Relaxed structures: Fm-3m LaMg3(100) on Im-3m W(111)

3 cells of LaMg3(100) on 5 of W(111), with [001] along [1-21]; the film is strained by +3.6% and −0.3% in the plane and −1.4% along its normal. The learned potential PET-MAD placed the film on the substrate, for up to three pairs of terminations. DFT then relaxed up to 6 Å on each side of the interface, with the rest of the substrate held and the rest of the film rigid, and the same atoms of each slab alone.

The interface (12 La, 36 Mg and 65 W atoms), relaxed in r2SCAN+rVV10:
113
Lattice="0 7.7376 0 -11.1682 -3.8688 0 0 0 38.4" pbc="T T F"
W -8.93 -0.004 6.84
W -4.463 -0.004 6.84
W -11.163 3.865 6.84
W -6.696 3.865 6.84
W -2.229 3.865 6.84
W -8.928 -2.583 7.57
W -11.162 1.286 7.57
W -6.694 1.286 7.57
W -2.227 1.286 7.57
W -4.461 5.154 7.57
W -11.164 -1.295 8.357
W -6.697 -1.295 8.357
W -8.93 2.573 8.357
W -4.463 2.573 8.357
W -2.229 6.442 8.357
W -8.931 -0.002 9.327
W -4.463 -0.002 9.327
W -11.164 3.867 9.327
W -6.697 3.867 9.327
W -2.23 3.867 9.327
W -8.932 -2.581 10.243
W -11.165 1.288 10.243
W -6.698 1.288 10.243
W -2.231 1.288 10.243
W -4.464 5.157 10.243
W -11.166 -1.29 11.153
W -6.699 -1.29 11.153
W -8.933 2.579 11.153
W -4.465 2.579 11.153
W -2.232 6.447 11.153
W -8.935 0 12.076
W -4.467 0 12.076
W 0 0 12.076
W -6.701 3.869 12.076
W -2.234 3.869 12.076
W -8.934 -2.571 12.991
W -6.698 1.29 12.99
W -2.232 1.29 12.991
W -4.467 5.151 13.003
W -0.001 5.166 12.992
W -6.701 -1.292 13.885
W -8.931 2.588 13.896
W -4.466 2.575 13.902
W -0.003 2.589 13.899
W -2.232 6.446 13.884
W -11.158 -3.843 14.825
W -8.944 0.027 14.825
W -4.466 -0.014 14.801
W -6.705 3.863 14.82
W -2.233 3.862 14.822
W -8.947 -2.562 15.688
W -11.155 1.311 15.688
W -6.686 1.287 15.692
W -2.243 1.289 15.695
W -4.464 5.119 15.75
W -6.745 -1.287 16.594
W -2.19 6.449 16.593
W -4.467 2.514 16.691
W -8.927 2.623 16.707
W -0.004 2.626 16.704
W -4.469 -0.188 17.375
W -8.909 0.078 17.439
W -0.038 0.084 17.437
W -6.689 3.87 17.39
W -2.249 3.869 17.395
Mg -9.054 -2.391 18.519
Mg -11.042 1.49 18.524
Mg -6.545 1.217 18.565
Mg -2.4 1.218 18.573
Mg -6.174 -1.877 19.294
Mg -2.759 5.862 19.294
Mg -4.46 3.356 19.907
La -8.406 3.07 20.369
La -0.51 3.06 20.35
Mg -8.27 -0.318 20.71
Mg -0.664 7.42 20.715
La -4.462 0.079 20.989
Mg -6.354 5.288 22.308
Mg -2.578 5.287 22.307
Mg -9.906 -2.465 22.487
Mg -10.19 1.403 22.485
Mg -6.525 1.733 22.579
Mg -2.399 1.737 22.569
La -8.187 -0.401 24.333
Mg -4.465 -0.401 24.333
Mg -8.187 3.468 24.333
La -4.465 3.468 24.333
Mg -0.742 3.468 24.333
La -0.742 7.336 24.333
Mg -10.049 -2.336 26.174
Mg -10.049 1.533 26.174
Mg -6.326 1.533 26.174
Mg -2.603 1.533 26.174
Mg -6.326 5.402 26.174
Mg -2.603 5.402 26.174
Mg -8.186 -0.404 27.999
La -4.469 -0.397 27.952
La -8.192 3.471 27.952
Mg -4.463 3.465 27.999
La -0.746 3.472 27.952
Mg -0.741 7.334 27.999
Mg -10.053 -2.337 29.791
Mg -10.044 1.532 29.789
Mg -6.33 1.532 29.791
Mg -2.598 1.532 29.789
Mg -6.321 5.401 29.789
Mg -2.607 5.401 29.791
Mg -4.463 -0.397 31.411
Mg -8.186 3.472 31.411
Mg -0.74 3.472 31.411
La -8.19 -0.404 31.672
La -4.468 3.464 31.672
La -0.745 7.333 31.672

The strained slab of Fm-3m LaMg3(100) alone (12 La and 36 Mg atoms), relaxed in r2SCAN+rVV10:
48
Lattice="0 7.7376 0 -11.1682 -3.8688 0 0 0 25.92" pbc="T T F"
Mg -10.05 -2.301 6.491
Mg -10.054 1.561 6.485
Mg -6.327 1.568 6.491
Mg -2.608 1.561 6.485
Mg -6.331 5.43 6.485
Mg -2.604 5.437 6.491
Mg -8.19 -0.369 8.397
Mg -4.467 3.499 8.397
Mg -0.744 7.368 8.397
La -4.469 -0.37 8.477
La -8.191 3.499 8.477
La -0.746 3.499 8.477
Mg -10.052 -2.303 10.251
Mg -10.053 1.564 10.264
Mg -6.33 1.566 10.251
Mg -2.607 1.564 10.264
Mg -6.33 5.433 10.264
Mg -2.607 5.434 10.251
La -8.191 -0.369 12.052
Mg -4.468 -0.369 12.052
Mg -8.191 3.499 12.052
La -4.468 3.499 12.052
Mg -0.746 3.499 12.052
La -0.746 7.368 12.052
Mg -10.052 -2.304 13.893
Mg -10.052 1.565 13.893
Mg -6.33 1.565 13.893
Mg -2.607 1.565 13.893
Mg -6.33 5.434 13.893
Mg -2.607 5.434 13.893
Mg -8.19 -0.372 15.718
La -4.473 -0.365 15.671
La -8.195 3.503 15.671
Mg -4.467 3.497 15.718
La -0.75 3.503 15.671
Mg -0.745 7.366 15.718
Mg -10.056 -2.305 17.51
Mg -10.047 1.564 17.508
Mg -6.334 1.564 17.51
Mg -2.602 1.564 17.508
Mg -6.324 5.433 17.508
Mg -2.611 5.433 17.51
Mg -4.467 -0.365 19.131
Mg -8.19 3.504 19.131
Mg -0.744 3.504 19.131
La -8.194 -0.373 19.391
La -4.471 3.496 19.391
La -0.749 7.365 19.391

The interface (12 La, 36 Mg and 65 W atoms), relaxed in r2SCAN+rVV10:
113
Lattice="0 7.7376 0 -11.1682 -3.8688 0 0 0 38.4" pbc="T T F"
W -8.93 -0.004 6.668
W -4.463 -0.004 6.668
W -11.163 3.865 6.668
W -6.696 3.865 6.668
W -2.229 3.865 6.668
W -8.928 -2.583 7.398
W -11.162 1.286 7.398
W -6.694 1.286 7.398
W -2.227 1.286 7.398
W -4.461 5.154 7.398
W -11.164 -1.295 8.186
W -6.697 -1.295 8.186
W -8.93 2.573 8.186
W -4.463 2.573 8.186
W -2.229 6.442 8.186
W -8.931 -0.002 9.155
W -4.463 -0.002 9.155
W -11.164 3.867 9.155
W -6.697 3.867 9.155
W -2.23 3.867 9.155
W -8.932 -2.581 10.071
W -11.165 1.288 10.071
W -6.698 1.288 10.071
W -2.231 1.288 10.071
W -4.464 5.157 10.071
W -11.166 -1.29 10.982
W -6.699 -1.29 10.982
W -8.933 2.579 10.982
W -4.465 2.579 10.982
W -2.232 6.447 10.982
W -8.935 0 11.904
W -4.467 0 11.904
W 0 0 11.904
W -6.701 3.869 11.904
W -2.234 3.869 11.904
W -8.932 -2.579 12.827
W -11.165 1.294 12.829
W -6.703 1.295 12.822
W -2.234 1.29 12.827
W -4.462 5.162 12.821
W -11.166 -1.295 13.72
W -6.698 -1.278 13.718
W -8.931 2.578 13.729
W -4.466 2.589 13.72
W -2.234 6.447 13.726
W -8.944 -0.001 14.646
W -4.471 0.012 14.621
W -6.697 3.885 14.622
W -2.224 3.869 14.644
W -0.001 7.732 14.648
W -11.166 1.285 15.546
W -8.909 -2.598 15.554
W -6.713 1.314 15.555
W -2.256 1.273 15.553
W -4.449 5.181 15.553
W -6.721 -1.255 16.442
W -4.442 2.609 16.442
W -11.164 -1.316 16.471
W -8.926 2.564 16.478
W -2.24 6.429 16.478
W -8.963 -0.039 17.247
W -4.599 0.015 17.209
W 0.001 0.025 17.226
W -2.204 3.821 17.247
W -6.562 3.894 17.208
Mg -6.984 1.435 18.624
Mg -4.158 5.309 18.639
La -8.189 -2.701 18.916
La -3.001 1.167 18.931
La -0.01 5.453 18.86
Mg -0.01 2.104 19.336
Mg -5.655 -0.478 20.419
Mg -5.52 3.408 20.421
Mg -9.082 -0.101 20.679
Mg -2.094 3.766 20.681
Mg -1.639 -0.519 21.183
Mg -9.559 3.354 21.169
Mg -7.47 -2.25 22.627
Mg -3.709 1.618 22.627
La -7.326 1.634 22.675
La -0.005 1.822 22.674
La -3.858 5.494 22.68
Mg -0.006 5.331 22.796
Mg -9.313 -0.281 24.541
Mg -5.591 -0.281 24.541
Mg -1.868 -0.281 24.541
Mg -9.313 3.587 24.541
Mg -5.591 3.587 24.541
Mg -1.868 3.587 24.541
La -7.452 -2.216 26.381
Mg -7.452 1.653 26.381
La -3.729 1.653 26.381
Mg -0.006 1.653 26.381
Mg -3.729 5.522 26.381
La -0.006 5.522 26.381
Mg -9.305 -0.278 28.167
Mg -5.59 -0.28 28.166
Mg -1.859 -0.278 28.167
Mg -9.313 3.589 28.166
Mg -5.582 3.59 28.167
Mg -1.867 3.589 28.166
Mg -7.45 -2.216 30.014
La -7.452 1.66 29.971
Mg -3.727 1.653 30.014
La -0.006 1.659 29.971
La -3.729 5.528 29.971
Mg -0.005 5.521 30.014
Mg -9.313 -0.284 31.9
Mg -5.586 -0.274 31.9
Mg -1.868 -0.284 31.9
Mg -9.309 3.595 31.9
Mg -5.591 3.585 31.9
Mg -1.863 3.595 31.9

The strained slab of Fm-3m LaMg3(100) alone (12 La and 36 Mg atoms), relaxed in r2SCAN+rVV10:
48
Lattice="0 7.7376 0 -11.1682 -3.8688 0 0 0 25.92" pbc="T T F"
La -7.446 -2.2 6.474
La -3.723 1.666 6.473
La -0.001 5.532 6.474
Mg -11.165 -2.205 6.7
Mg -7.443 1.66 6.699
Mg -3.72 5.53 6.7
Mg -9.308 -0.268 8.363
Mg -5.581 -0.27 8.36
Mg -1.863 -0.268 8.36
Mg -9.303 3.596 8.358
Mg -5.587 3.6 8.36
Mg -1.859 3.596 8.361
La -11.166 -2.206 10.211
Mg -7.444 -2.204 10.165
La -7.444 1.664 10.213
Mg -3.722 1.664 10.166
La -3.721 5.532 10.211
Mg 0.001 5.534 10.166
Mg -9.304 -0.271 12.024
Mg -5.581 -0.271 12.024
Mg -1.859 -0.271 12.024
Mg -9.304 3.597 12.024
Mg -5.581 3.597 12.024
Mg -1.859 3.597 12.024
Mg -11.165 -2.206 13.864
La -7.443 -2.206 13.864
La -11.165 1.663 13.864
Mg -7.443 1.663 13.864
La -3.72 1.663 13.864
Mg -3.72 5.532 13.864
Mg -9.295 -0.268 15.65
Mg -5.581 -0.27 15.649
Mg -1.85 -0.269 15.65
Mg -9.304 3.599 15.649
Mg -5.573 3.6 15.65
Mg -1.858 3.599 15.649
La -11.165 -2.199 17.454
Mg -7.441 -2.206 17.497
Mg -11.164 1.663 17.497
La -7.442 1.669 17.454
Mg -3.718 1.663 17.497
La -3.72 5.538 17.454
Mg -9.304 -0.274 19.383
Mg -5.577 -0.264 19.383
Mg -1.859 -0.274 19.383
Mg -9.3 3.605 19.383
Mg -5.582 3.595 19.383
Mg -1.854 3.605 19.383
